Relaxed structures from a DFT study of one Ag atom on free-standing graphene with a six-atom hole (one ring) whose 6 rim atoms each carry one F

They can include metastable forms and reference structures, such as a clean host or a free molecule. Learned potentials proposed many of the starting structures, and made any amorphous part.

A slab (C66F6), relaxed in r2SCAN+rVV10:
72
Lattice="14.7285 0 0 -7.3642 12.7552 0 0 0 14" pbc="T T F"
F -0.003 1.738 6.182
F -5.863 11.887 6.182
F 5.857 11.887 6.182
C 7.362 2.837 6.819
C -0.002 2.939 6.762
C 6.139 3.546 6.821
C 8.584 3.546 6.821
C 6.136 4.96 6.819
C 8.587 4.96 6.819
C 7.362 5.664 6.821
C -4.823 11.287 6.761
C 4.817 11.286 6.762
C 6.139 0.706 6.93
C 8.584 0.706 6.931
C 4.913 1.423 6.895
C 7.362 1.414 6.877
C 9.81 1.423 6.896
C 4.911 2.837 6.862
C 9.813 2.837 6.862
C 3.688 3.546 6.895
C 11.036 3.546 6.896
C 3.679 4.966 6.931
C 11.044 4.966 6.931
C 4.904 5.671 6.877
C 9.819 5.671 6.876
C 4.902 7.084 6.931
C 7.362 7.082 6.861
C 9.822 7.084 6.93
C 6.136 7.787 6.895
C 8.587 7.787 6.895
C 3.691 0.718 7.01
C 11.032 0.717 7.011
C 2.465 2.841 7.01
C 12.258 2.841 7.011
C -1.228 3.558 6.994
C 1.223 3.558 6.994
C 6.136 9.198 7.01
C 8.587 9.198 7.01
C -4.899 9.915 6.992
C 4.893 9.915 6.994
C -3.673 12.039 6.993
C 3.668 12.038 6.994
C -1.228 4.969 7.112
C 1.223 4.969 7.112
C -2.463 5.672 7.078
C -0.003 5.674 7.147
C 2.457 5.672 7.078
C -2.46 7.085 7.133
C 2.455 7.085 7.133
C -3.685 7.79 7.077
C 3.68 7.789 7.078
C -3.677 9.21 7.111
C 3.671 9.21 7.112
C -2.454 9.919 7.146
C 2.448 9.919 7.147
C -2.452 11.333 7.111
C -0.003 11.342 7.133
C 2.446 11.333 7.112
C -1.225 12.05 7.077
C 1.22 12.05 7.078
C 2.541 1.469 7.24
C 12.182 1.469 7.241
C -0.003 7.092 7.189
C -1.229 7.796 7.191
C 1.223 7.796 7.191
C -1.225 9.21 7.189
C 1.22 9.21 7.189
C 7.361 9.818 7.24
C -0.003 9.919 7.191
F 1.5 0.868 7.818
F 13.223 0.868 7.818
F 7.362 11.02 7.818

A slab (C66F6), relaxed in r2SCAN+rVV10:
72
Lattice="14.7285 0 0 -7.3642 12.7552 0 0 0 14" pbc="T T F"
F 1.726 0.999 5.467
C 2.612 1.51 6.321
C 3.708 0.721 6.705
C 2.476 2.853 6.705
F -0.018 1.583 6.932
C 1.221 3.557 6.864
F 5.923 11.925 6.932
F -6.004 11.95 6.932
C -3.675 12.037 6.864
C 4.913 1.423 6.972
C 4.913 2.839 7.006
C -0.005 2.907 7.028
C 3.688 3.546 6.972
C -4.852 11.3 7.027
C 6.135 0.707 7.109
C 6.139 3.546 7.104
C 1.224 4.966 7.054
C 3.679 4.963 7.108
C 2.453 5.673 7.126
C -2.454 11.335 7.054
C -1.227 12.046 7.126
C 7.359 1.416 7.178
C 7.361 2.838 7.154
C 8.584 3.546 7.192
C -1.226 4.964 7.238
C 6.137 4.959 7.153
C 8.587 4.959 7.178
C 11.044 4.963 7.21
C -2.459 5.672 7.246
C -0.001 5.668 7.177
C 4.904 5.668 7.177
C 7.361 5.664 7.191
C 9.818 5.67 7.183
C -2.459 7.086 7.246
C -0.004 7.089 7.24
C 9.819 7.086 7.209
C -3.684 7.793 7.245
C -3.68 9.214 7.237
C -1.229 9.211 7.24
C -2.458 9.923 7.177
C 8.58 0.707 7.274
C 9.806 1.424 7.322
C 9.811 2.837 7.264
C -1.219 3.548 7.289
C 11.039 3.542 7.273
C 2.45 7.082 7.264
C 4.9 7.08 7.273
C 7.361 7.081 7.263
C -1.229 7.796 7.257
C 1.219 7.794 7.281
C 6.135 7.783 7.32
C 8.585 7.791 7.273
C 1.216 9.207 7.336
C -4.904 9.928 7.288
C -0.007 9.917 7.282
C -0.008 11.339 7.264
C 3.673 7.785 7.358
C 2.442 9.915 7.432
C 4.831 11.294 7.364
C 1.212 12.047 7.359
C 11.02 0.724 7.53
C 12.262 2.841 7.457
C 3.665 9.202 7.473
C 6.136 9.184 7.529
C 8.59 9.2 7.456
C 4.894 9.908 7.509
C 2.436 11.331 7.474
C 3.662 12.042 7.509
C 12.153 1.493 7.809
C 7.368 9.78 7.808
F 13.124 0.936 8.533
F 7.371 10.899 8.533

A slab (C66F6), relaxed in r2SCAN+rVV10:
72
Lattice="14.7285 0 0 -7.3642 12.7552 0 0 0 14" pbc="T T F"
F 13.125 0.936 5.47
F 7.37 10.9 5.466
C 12.153 1.493 6.194
C 7.367 9.78 6.19
C 11.02 0.724 6.472
C 12.262 2.841 6.546
C 3.665 9.202 6.525
C 6.136 9.184 6.469
C 8.59 9.2 6.541
C 4.894 9.908 6.49
C 2.437 11.331 6.526
C 3.662 12.042 6.492
C 3.673 7.784 6.641
C 2.442 9.915 6.566
C 4.831 11.294 6.637
C 1.212 12.047 6.641
C 8.58 0.707 6.726
C 9.806 1.424 6.68
C 9.812 2.837 6.737
C -1.22 3.548 6.713
C 11.039 3.542 6.728
C 2.45 7.082 6.735
C 4.9 7.08 6.725
C 7.361 7.081 6.735
C -1.229 7.796 6.741
C 1.219 7.794 6.717
C 6.134 7.782 6.678
C 8.585 7.792 6.724
C 1.216 9.207 6.662
C -4.904 9.928 6.708
C -0.007 9.917 6.716
C -0.008 11.339 6.733
C 7.359 1.416 6.822
C 7.362 2.838 6.846
C 8.584 3.546 6.809
C -1.226 4.964 6.762
C 6.137 4.959 6.846
C 8.587 4.959 6.822
C 11.044 4.963 6.79
C -2.459 5.672 6.753
C -0.001 5.668 6.823
C 4.904 5.668 6.822
C 7.361 5.664 6.808
C 9.818 5.67 6.816
C -2.459 7.086 6.751
C -0.004 7.089 6.758
C 9.819 7.086 6.788
C -3.684 7.793 6.752
C -3.68 9.214 6.759
C -1.229 9.211 6.756
C -2.458 9.924 6.819
C 6.135 0.707 6.89
C 6.139 3.546 6.895
C 1.224 4.966 6.946
C 3.679 4.962 6.891
C 2.453 5.673 6.874
C -2.454 11.335 6.942
C -1.227 12.046 6.871
C 4.913 1.423 7.026
C 4.913 2.839 6.994
C -0.006 2.908 6.975
C 3.687 3.546 7.027
C -4.852 11.3 6.97
F -0.019 1.584 7.074
C 1.221 3.557 7.137
F 5.923 11.924 7.069
F -6.004 11.95 7.067
C -3.675 12.037 7.133
C 3.708 0.72 7.293
C 2.476 2.853 7.295
C 2.612 1.51 7.679
F 1.728 0.998 8.534

A slab (C66F6), relaxed in r2SCAN+rVV10:
72
Lattice="14.7285 0 0 -7.3642 12.7552 0 0 0 14" pbc="T T F"
F 1.6 0.937 5.466
F 7.351 10.899 5.466
C 2.571 1.494 6.19
C 7.355 9.78 6.191
C 3.704 0.725 6.47
C 2.462 2.842 6.543
C -3.671 9.203 6.528
C 6.133 9.2 6.543
C 8.587 9.184 6.47
C -4.9 9.909 6.491
C -2.442 11.331 6.528
C -3.668 12.042 6.491
C -3.679 7.785 6.644
C -2.448 9.916 6.57
C -4.837 11.295 6.635
C -1.218 12.047 6.644
C 6.143 0.707 6.728
C 4.917 1.424 6.679
C 4.912 2.838 6.737
C 1.214 3.548 6.711
C 3.685 3.543 6.727
C -2.455 7.082 6.739
C 7.362 7.081 6.737
C 9.823 7.08 6.728
C -1.225 7.794 6.722
C 1.223 7.796 6.745
C 6.138 7.791 6.727
C 8.588 7.783 6.679
C -1.221 9.207 6.667
C 0.001 9.917 6.722
C 4.898 9.928 6.712
C 0.003 11.339 6.739
C 7.365 1.416 6.825
C 7.362 2.838 6.849
C 6.139 3.546 6.81
C 1.221 4.964 6.763
C 3.679 4.963 6.791
C 6.137 4.959 6.824
C 8.587 4.959 6.849
C -0.004 5.668 6.824
C 2.453 5.672 6.755
C 4.905 5.67 6.818
C 7.362 5.664 6.81
C 9.819 5.668 6.825
C -0.002 7.089 6.762
C 2.453 7.086 6.755
C 4.905 7.086 6.791
C 3.678 7.793 6.755
C 1.223 9.211 6.762
C 3.674 9.214 6.763
C 2.453 9.923 6.825
C 8.588 0.707 6.895
C 8.584 3.546 6.899
C -1.229 4.966 6.948
C 11.045 4.963 6.895
C -2.459 5.673 6.877
C 2.448 11.335 6.949
C 1.221 12.046 6.877
C 9.81 1.423 7.031
C 9.81 2.838 6.997
C 0.001 2.907 6.973
C 11.036 3.546 7.03
C 4.846 11.299 6.974
F 0.014 1.583 7.068
C -1.226 3.557 7.138
F -5.929 11.926 7.066
F 5.999 11.95 7.069
C 3.67 12.037 7.138
C 11.016 0.72 7.297
C 12.248 2.853 7.297
C 12.112 1.509 7.681
F 12.998 0.998 8.534

A slab (C66F6), relaxed in r2SCAN+rVV10:
72
Lattice="14.7285 0 0 -7.3642 12.7552 0 0 0 14" pbc="T T F"
F 7.359 10.757 5.467
C 7.361 9.736 6.322
C 6.13 9.182 6.708
C 8.593 9.182 6.705
F -0.002 1.662 6.933
C -4.899 9.918 6.862
C 4.893 9.918 6.867
F -5.988 11.979 6.928
F 5.983 11.978 6.933
C 7.362 7.079 7.009
C 6.136 7.787 6.977
C 8.587 7.787 6.973
C -4.848 11.305 7.024
C 4.843 11.304 7.029
C 7.362 5.664 7.108
C 4.905 7.087 7.114
C 9.819 7.087 7.109
C -3.682 7.793 7.126
C 3.677 7.793 7.131
C -3.68 9.211 7.053
C 3.674 9.211 7.058
C 6.136 0.707 7.21
C 8.587 0.707 7.211
C 7.362 1.416 7.184
C 7.362 2.838 7.18
C 6.139 3.546 7.195
C 8.584 3.546 7.194
C 6.137 4.96 7.158
C 8.587 4.959 7.156
C 4.907 5.673 7.183
C 9.816 5.673 7.179
C -1.228 9.212 7.241
C 1.222 9.213 7.243
C -2.46 9.921 7.176
C 2.454 9.921 7.18
C -2.456 11.333 7.236
C -0.003 11.34 7.247
C 2.451 11.333 7.239
C -1.227 12.047 7.245
C 1.222 12.047 7.247
C 4.908 1.423 7.274
C 9.815 1.423 7.273
C 4.912 2.838 7.267
C 9.812 2.838 7.264
C 3.691 3.55 7.325
C 11.033 3.549 7.322
C 3.682 4.97 7.279
C 11.041 4.97 7.275
C -2.46 7.091 7.265
C -0.003 7.097 7.339
C 2.455 7.091 7.27
C -1.228 7.801 7.283
C 1.223 7.801 7.285
C -0.003 9.92 7.258
C -3.687 12.036 7.286
C 3.681 12.036 7.29
C -0.002 2.922 7.365
C -2.464 5.68 7.36
C -0.003 5.681 7.436
C 2.458 5.68 7.364
C 3.69 0.714 7.455
C 11.033 0.714 7.457
C 2.478 2.848 7.532
C 12.246 2.848 7.53
C -1.234 3.561 7.51
C 1.229 3.561 7.512
C -1.232 4.978 7.475
C 1.226 4.979 7.478
C 2.577 1.482 7.809
C 12.147 1.482 7.809
F 1.609 0.919 8.532
F 13.115 0.92 8.533

A slab (AgC66F6, net moment 1 μB), relaxed in r2SCAN+rVV10:
73
Lattice="14.7285 0 0 -7.3642 12.7552 0 0 0 14" pbc="T T F"
F 1.517 0.866 5.227
F 13.23 0.867 5.206
F 7.374 11.009 5.224
C 2.554 1.465 5.813
C 12.193 1.464 5.791
C 7.373 9.811 5.81
C -1.217 4.965 5.946
C 0.009 5.67 5.92
C -2.449 7.08 5.933
C 0.008 7.087 5.884
C 2.466 7.08 5.942
C -1.217 7.792 5.88
C 1.234 7.791 5.884
C -1.214 9.205 5.882
C 1.231 9.205 5.882
C -2.443 9.914 5.92
C 0.008 9.914 5.879
C 2.459 9.913 5.917
C 0.008 11.337 5.931
C 2.456 11.327 5.942
C 3.703 0.713 6.047
C 11.042 0.712 6.028
C 2.477 2.836 6.049
C 12.269 2.838 6.029
C 1.234 4.964 5.955
C -2.452 5.668 5.981
C 2.468 5.667 5.995
C -3.674 7.785 5.986
C 3.691 7.784 5.993
C -3.666 9.205 5.952
C 3.682 9.204 5.952
C 6.147 9.193 6.045
C 8.598 9.192 6.045
C -2.441 11.328 5.952
C -1.215 12.045 5.986
C 1.23 12.045 5.978
C 3.678 12.032 6.048
C 6.15 0.701 6.13
C 8.595 0.701 6.119
C 9.82 1.419 6.145
C 11.045 3.542 6.147
C -1.217 3.554 6.052
C 1.234 3.553 6.064
C 3.69 4.962 6.141
C 11.055 4.962 6.121
C 4.913 7.079 6.139
C 9.833 7.079 6.13
C -4.888 9.911 6.063
C 4.905 9.91 6.06
C -3.663 12.034 6.064
C 4.924 1.418 6.166
C 7.372 1.409 6.179
C 4.922 2.832 6.203
C 7.373 2.832 6.238
C 9.823 2.833 6.181
C 3.698 3.541 6.171
C 6.15 3.541 6.243
C 8.595 3.542 6.231
C 6.147 4.955 6.248
C 8.598 4.955 6.238
C 4.915 5.666 6.194
C 7.373 5.659 6.242
C 9.83 5.666 6.18
C 7.373 7.077 6.201
C 6.147 7.782 6.169
C 8.598 7.782 6.165
C 0.008 2.932 6.283
C -4.814 11.283 6.291
C 4.829 11.283 6.278
F 5.873 11.89 6.849
F 0.003 1.725 6.853
F -5.857 11.885 6.862
Ag 12.115 1.467 8.794

A slab (AgC66F6, net moment 1 μB), relaxed in r2SCAN+rVV10:
73
Lattice="14.7285 0 0 -7.3642 12.7552 0 0 0 14" pbc="T T F"
F 1.515 0.871 4.941
F 13.216 0.872 4.935
F 7.366 11.007 4.942
C 2.548 1.469 5.536
C 12.182 1.47 5.529
C 7.365 9.813 5.536
C 0.001 5.673 5.649
C 0 7.091 5.612
C -1.225 7.795 5.612
C 1.226 7.795 5.611
C -1.222 9.208 5.614
C 1.223 9.208 5.612
C 0 9.918 5.611
C 2.451 9.917 5.649
C -1.225 4.968 5.68
C 1.226 4.968 5.681
C -2.46 5.671 5.719
C 2.461 5.67 5.72
C -2.457 7.084 5.668
C 2.458 7.083 5.668
C -3.682 7.788 5.722
C 3.683 7.788 5.72
C -3.674 9.208 5.685
C 3.675 9.208 5.681
C -2.45 9.917 5.653
C -2.448 11.331 5.685
C 0 11.34 5.668
C 2.449 11.331 5.68
C -1.222 12.049 5.722
C 1.223 12.049 5.719
C 3.695 0.717 5.775
C 11.034 0.717 5.768
C 2.469 2.839 5.773
C 12.26 2.84 5.768
C -1.226 3.556 5.785
C 1.227 3.556 5.788
C 6.139 9.196 5.773
C 8.59 9.195 5.775
C -4.896 9.914 5.793
C 4.897 9.913 5.788
C -3.67 12.038 5.793
C 3.671 12.038 5.785
C 6.142 0.704 5.868
C 8.587 0.704 5.865
C 4.916 1.422 5.9
C 7.365 1.413 5.923
C 9.813 1.422 5.895
C 4.914 2.836 5.936
C 9.815 2.836 5.932
C 3.691 3.545 5.899
C 11.039 3.544 5.895
C 3.682 4.965 5.868
C 11.047 4.965 5.865
C 4.907 5.67 5.924
C 9.823 5.67 5.923
C 4.905 7.082 5.867
C 7.365 7.08 5.936
C 9.825 7.083 5.868
C 6.139 7.785 5.899
C 8.59 7.785 5.9
C 7.365 2.835 5.981
C 0 2.935 6.005
C 6.142 3.545 5.98
C 8.587 3.545 5.978
C 6.139 4.958 5.982
C 8.591 4.958 5.981
C 7.365 5.662 5.98
C -4.821 11.286 6.014
C 4.821 11.286 6.006
F 0 1.721 6.567
F -5.871 11.892 6.578
F 5.872 11.894 6.568
Ag 14.592 0.086 9.065

A slab (AgC66F6, net moment 1 μB), relaxed in r2SCAN+rVV10:
73
Lattice="14.7285 0 0 -7.3642 12.7552 0 0 0 14" pbc="T T F"
F 1.511 0.873 4.942
F 13.216 0.873 4.941
F 7.364 11.009 4.94
C 2.546 1.471 5.534
C 12.181 1.47 5.534
C 7.363 9.814 5.531
C -0.001 5.674 5.649
C -0.001 7.092 5.611
C -1.227 7.796 5.61
C 1.225 7.796 5.608
C -1.223 9.209 5.612
C 1.222 9.209 5.61
C -2.452 9.918 5.65
C -0.001 9.919 5.61
C 2.45 9.918 5.647
C -1.227 4.969 5.681
C 1.225 4.969 5.68
C -2.461 5.671 5.72
C 2.459 5.672 5.717
C -2.458 7.084 5.667
C 2.457 7.084 5.664
C -3.683 7.789 5.72
C 3.682 7.789 5.716
C -3.675 9.209 5.681
C 3.673 9.209 5.677
C -2.449 11.332 5.681
C -0.001 11.341 5.667
C 2.448 11.332 5.68
C -1.223 12.05 5.72
C 1.222 12.05 5.719
C 3.694 0.718 5.772
C 11.033 0.717 5.771
C 2.468 2.841 5.771
C 12.259 2.84 5.772
C -1.227 3.557 5.789
C 1.226 3.557 5.787
C 6.138 9.196 5.768
C 8.589 9.196 5.77
C -4.898 9.915 5.788
C 4.896 9.914 5.785
C -3.672 12.039 5.789
C 3.67 12.038 5.787
C 6.141 0.705 5.866
C 8.586 0.705 5.866
C 4.915 1.423 5.897
C 7.363 1.413 5.922
C 9.812 1.423 5.897
C 4.913 2.837 5.933
C 9.814 2.837 5.934
C 3.69 3.546 5.896
C 11.038 3.545 5.898
C 3.681 4.966 5.864
C 11.046 4.966 5.867
C 4.906 5.671 5.92
C 9.821 5.671 5.922
C 4.904 7.083 5.863
C 7.363 7.081 5.931
C 9.824 7.084 5.866
C 6.138 7.786 5.894
C 8.589 7.787 5.895
C 7.364 2.836 5.98
C 0 2.937 6.008
C 6.141 3.546 5.977
C 8.586 3.546 5.978
C 6.138 4.959 5.979
C 8.589 4.959 5.98
C 7.363 5.663 5.977
C -4.822 11.287 6.009
C 4.82 11.286 6.006
F 0 1.724 6.573
F -5.872 11.893 6.574
F 5.871 11.892 6.571
Ag 14.69 0.022 9.06

A slab (AgC66F6, net moment 1 μB), relaxed in r2SCAN+rVV10:
73
Lattice="14.7285 0 0 -7.3642 12.7552 0 0 0 14" pbc="T T F"
F 13.251 0.854 5.605
F 1.423 0.825 5.667
F 7.362 11.111 5.661
C 2.502 1.465 6.148
C 12.171 1.477 6.089
C -1.254 4.987 6.14
C -2.487 5.687 6.144
C -0.027 5.69 6.108
C -2.484 7.099 6.113
C -0.029 7.108 6.064
C 2.431 7.1 6.104
C -1.255 7.811 6.08
C 1.2 7.811 6.059
C -1.26 9.231 6.121
C 1.194 9.227 6.062
C 3.649 9.227 6.149
C -0.028 9.937 6.08
C 2.423 9.934 6.104
C 7.347 9.856 6.141
C 2.419 11.348 6.136
C -0.026 11.357 6.113
C 1.196 12.066 6.143
C 1.198 4.982 6.155
C 2.432 5.684 6.161
C -3.709 7.803 6.184
C 3.658 7.807 6.158
C -1.248 12.066 6.187
C 3.673 0.704 6.306
C 6.119 0.723 6.265
C 8.562 0.724 6.261
C 11.009 0.73 6.269
C 4.896 1.432 6.303
C 7.342 1.434 6.286
C 9.785 1.439 6.312
C 2.434 2.842 6.312
C 4.888 2.848 6.32
C 7.338 2.852 6.317
C 9.787 2.853 6.315
C 12.236 2.856 6.271
C -1.257 3.581 6.306
C 1.196 3.573 6.331
C 3.664 3.558 6.339
C 6.114 3.559 6.322
C 8.561 3.561 6.316
C 11.01 3.561 6.312
C 3.657 4.976 6.282
C 6.113 4.974 6.329
C 8.563 4.974 6.314
C 11.018 4.978 6.26
C 4.883 5.684 6.302
C 7.339 5.68 6.319
C 9.794 5.679 6.284
C 4.884 7.101 6.279
C 7.342 7.098 6.314
C 9.798 7.094 6.261
C 6.116 7.803 6.333
C 8.572 7.798 6.296
C -3.711 9.217 6.283
C 6.12 9.226 6.304
C 8.591 9.222 6.3
C -2.474 9.932 6.255
C 4.869 9.933 6.323
C -2.474 11.36 6.286
C 3.635 12.053 6.301
C -4.917 9.915 6.463
C -3.681 12.055 6.466
C -0.035 2.984 6.593
C 4.763 11.293 6.586
C -4.777 11.26 7.115
F -0.063 1.82 7.279
F 5.757 11.898 7.273
Ag -6.484 12.249 7.915
F -4.117 10.877 8.395

A slab (AgC66F6, net moment 1 μB), relaxed in r2SCAN+rVV10:
73
Lattice="14.7285 0 0 -7.3642 12.7552 0 0 0 14" pbc="T T F"
Ag 7.352 12.751 4.936
F 1.491 0.862 7.428
F 13.235 0.861 7.433
F 7.362 11.032 7.431
C 2.542 1.469 7.991
C 12.185 1.468 7.996
C -0.001 7.092 8.024
C -1.227 7.796 8.022
C 1.225 7.796 8.021
C -1.224 9.21 8.024
C 1.222 9.21 8.024
C 7.362 9.819 7.994
C -0.001 9.919 8.021
C -1.226 4.969 8.106
C 1.225 4.969 8.104
C -2.461 5.672 8.136
C -0.001 5.674 8.069
C 2.459 5.672 8.134
C -2.459 7.085 8.08
C 2.457 7.085 8.078
C -3.684 7.789 8.135
C 3.681 7.789 8.135
C -3.675 9.21 8.104
C 3.673 9.21 8.105
C -2.452 9.919 8.068
C 2.449 9.918 8.069
C -2.45 11.332 8.103
C -0.001 11.342 8.079
C 2.448 11.332 8.106
C -1.224 12.05 8.134
C 1.221 12.05 8.135
C 3.693 0.717 8.21
C 11.034 0.716 8.215
C 2.466 2.841 8.211
C 12.26 2.841 8.215
C -1.226 3.559 8.232
C 1.225 3.559 8.229
C 6.137 9.198 8.214
C 8.589 9.198 8.213
C -4.897 9.915 8.23
C 4.894 9.915 8.232
C -3.671 12.038 8.228
C 3.668 12.037 8.233
C 6.141 0.706 8.279
C 8.586 0.706 8.281
C 4.915 1.423 8.316
C 7.363 1.414 8.331
C 9.811 1.423 8.32
C 4.913 2.837 8.347
C 3.689 3.546 8.317
C 11.037 3.546 8.32
C 3.681 4.966 8.279
C 11.046 4.966 8.281
C 4.906 5.671 8.331
C 9.821 5.671 8.333
C 4.903 7.084 8.28
C 7.363 7.082 8.349
C 9.823 7.084 8.281
C 6.137 7.786 8.319
C 8.589 7.787 8.319
C 7.363 2.837 8.387
C 9.814 2.837 8.35
C 6.141 3.546 8.385
C 8.586 3.546 8.386
C 6.138 4.96 8.387
C 8.589 4.959 8.388
C 7.363 5.664 8.386
C 0 2.942 8.469
C -4.818 11.285 8.466
C 4.816 11.284 8.471
F 0.001 1.747 9.062
F -5.852 11.883 9.06
F 5.851 11.881 9.064

A slab (AgC66F6, net moment 1 μB), relaxed in r2SCAN+rVV10:
73
Lattice="14.7285 0 0 -7.3642 12.7552 0 0 0 14" pbc="T T F"
F 1.448 0.807 5.026
F 13.261 0.834 5.03
F 7.378 11.082 5.037
C 2.541 1.45 5.449
C 0.004 7.077 5.515
C 2.463 7.071 5.538
C -1.221 7.781 5.514
C 1.231 7.782 5.505
C -1.22 9.197 5.513
C 1.228 9.196 5.518
C 7.369 9.814 5.46
C 0.006 9.906 5.516
C 3.709 0.704 5.592
C 12.202 1.447 5.56
C -1.219 4.954 5.613
C 1.23 4.953 5.582
C -2.453 5.655 5.628
C 0.005 5.66 5.563
C 2.465 5.656 5.581
C -2.451 7.068 5.565
C -3.676 7.771 5.597
C 3.689 7.776 5.586
C -3.672 9.191 5.571
C 3.68 9.197 5.59
C 8.6 9.175 5.599
C -4.895 9.905 5.639
C -2.447 9.905 5.551
C 2.456 9.904 5.569
C -2.441 11.323 5.569
C 0.008 11.327 5.567
C 2.455 11.317 5.62
C -3.671 12.025 5.636
C -1.213 12.037 5.596
C 1.23 12.035 5.632
C 6.152 0.693 5.695
C 4.928 1.41 5.693
C 2.47 2.821 5.664
C 4.922 2.823 5.731
C 1.23 3.544 5.726
C 3.698 3.53 5.722
C 3.689 4.95 5.692
C 4.915 5.655 5.73
C 4.913 7.069 5.697
C 7.37 7.065 5.737
C 9.83 7.064 5.698
C 6.146 7.772 5.73
C 8.598 7.767 5.698
C 6.146 9.19 5.675
C 4.9 9.901 5.738
C 8.595 0.692 5.76
C 11.043 0.699 5.759
C 7.373 1.401 5.765
C 9.82 1.408 5.822
C 7.371 2.823 5.801
C 9.822 2.822 5.829
C 12.271 2.825 5.756
C -1.218 3.547 5.766
C 6.149 3.532 5.776
C 8.594 3.531 5.82
C 11.046 3.53 5.82
C 6.145 4.945 5.777
C 8.596 4.944 5.802
C 11.053 4.949 5.758
C 7.371 5.648 5.778
C 9.828 5.652 5.766
C 3.673 12.02 5.773
C -4.836 11.285 5.888
C 0.01 2.936 6.013
C 4.816 11.263 6.023
F 0.012 1.769 6.648
F 5.826 11.846 6.658
Ag -5.99 11.955 7.43
F -7.051 12.562 8.974

A slab (AgC66F6, net moment 1 μB), relaxed in r2SCAN+rVV10:
73
Lattice="14.7285 0 0 -7.3642 12.7552 0 0 0 14" pbc="T T F"
F 7.365 12.395 5.008
Ag 7.366 11.165 6.546
F 1.54 0.875 7.362
F 13.186 0.877 7.358
C 2.554 1.458 7.994
C 12.173 1.459 7.991
C 7.364 9.827 8.085
C 2.47 2.826 8.242
C 12.256 2.826 8.243
C -1.227 4.952 8.188
C 1.224 4.952 8.185
C -2.459 5.655 8.244
C -0.001 5.658 8.176
C 2.457 5.655 8.239
C -2.456 7.067 8.232
C -0.001 7.075 8.179
C 2.453 7.067 8.225
C -1.226 7.78 8.197
C 1.223 7.78 8.192
C -1.223 9.193 8.22
C 1.22 9.193 8.215
C -0.002 9.903 8.219
C 3.691 0.704 8.275
C 11.035 0.704 8.27
C -1.228 3.539 8.257
C 1.226 3.538 8.256
C -3.68 7.771 8.296
C 3.677 7.771 8.286
C -3.671 9.189 8.296
C 3.669 9.189 8.286
C 6.14 9.187 8.337
C 8.587 9.187 8.343
C -2.451 9.902 8.262
C 2.448 9.902 8.255
C -2.451 11.315 8.274
C -0.001 11.324 8.268
C 2.449 11.315 8.267
C -3.679 12.024 8.332
C -1.225 12.032 8.307
C 1.222 12.032 8.303
C 3.676 12.024 8.324
C 6.139 0.69 8.42
C 8.587 0.69 8.417
C 4.912 1.408 8.419
C 9.814 1.408 8.417
C 4.912 2.822 8.437
C 9.814 2.822 8.439
C 3.689 3.53 8.389
C 11.037 3.53 8.392
C 3.68 4.949 8.368
C 11.046 4.949 8.373
C 4.904 5.653 8.423
C 9.822 5.653 8.429
C 4.901 7.066 8.385
C 7.363 7.068 8.428
C 9.825 7.066 8.393
C 6.133 7.772 8.406
C 8.593 7.772 8.412
C -4.893 9.891 8.392
C 4.89 9.891 8.382
C 7.363 1.399 8.464
C 7.363 2.822 8.495
C -0.001 2.91 8.458
C 6.139 3.532 8.482
C 8.586 3.531 8.484
C 6.136 4.945 8.476
C 8.59 4.944 8.479
C 7.363 5.652 8.474
C -4.832 11.275 8.541
C 4.829 11.274 8.532
F -0.001 1.688 8.992
F -5.936 11.896 8.968
F 5.932 11.895 8.96

A slab (C66F6), relaxed in r2SCAN+rVV10:
72
Lattice="14.7285 0 0 -7.3642 12.7552 0 0 0 14" pbc="T T F"
F 1.511 0.864 6.181
F 13.235 0.862 6.183
F 7.372 11.016 6.182
C 2.552 1.465 6.758
C 12.193 1.464 6.76
C 0.008 7.087 6.815
C -1.218 7.791 6.813
C 1.234 7.791 6.813
C -1.214 9.205 6.815
C 1.231 9.205 6.815
C 7.372 9.813 6.759
C 0.008 9.915 6.813
C -1.217 4.964 6.89
C 1.234 4.964 6.889
C -2.452 5.667 6.924
C 0.008 5.669 6.856
C 2.468 5.667 6.924
C -2.45 7.08 6.87
C 2.466 7.08 6.87
C -3.675 7.785 6.924
C 3.691 7.785 6.924
C -3.666 9.205 6.89
C 3.682 9.205 6.89
C -2.443 9.914 6.856
C 2.459 9.914 6.857
C -2.441 11.328 6.89
C 0.008 11.337 6.87
C 2.457 11.328 6.89
C -1.215 12.045 6.924
C 1.231 12.046 6.924
C 3.702 0.713 6.988
C 11.043 0.712 6.989
C 2.476 2.836 6.988
C 12.269 2.836 6.989
C -1.217 3.553 7.007
C 1.234 3.553 7.006
C 6.146 9.193 6.989
C 8.598 9.193 6.989
C -4.888 9.911 7.007
C 4.904 9.91 7.007
C -3.663 12.034 7.006
C 3.679 12.033 7.007
C 6.15 0.701 7.07
C 8.595 0.701 7.07
C 4.924 1.418 7.104
C 7.372 1.409 7.124
C 9.821 1.418 7.105
C 4.922 2.833 7.138
C 9.823 2.832 7.138
C 3.698 3.541 7.104
C 11.047 3.541 7.105
C 3.69 4.962 7.07
C 11.055 4.962 7.07
C 4.915 5.666 7.124
C 9.83 5.666 7.124
C 4.912 7.079 7.07
C 7.372 7.077 7.138
C 9.832 7.079 7.07
C 6.147 7.782 7.105
C 8.598 7.782 7.104
C 7.373 2.832 7.18
C 0.009 2.933 7.238
C 6.15 3.541 7.179
C 8.595 3.541 7.178
C 6.147 4.955 7.181
C 8.598 4.955 7.181
C 7.372 5.659 7.179
C -4.812 11.282 7.237
C 4.828 11.281 7.239
F 0.009 1.733 7.818
F -5.852 11.883 7.817
F 5.868 11.881 7.819
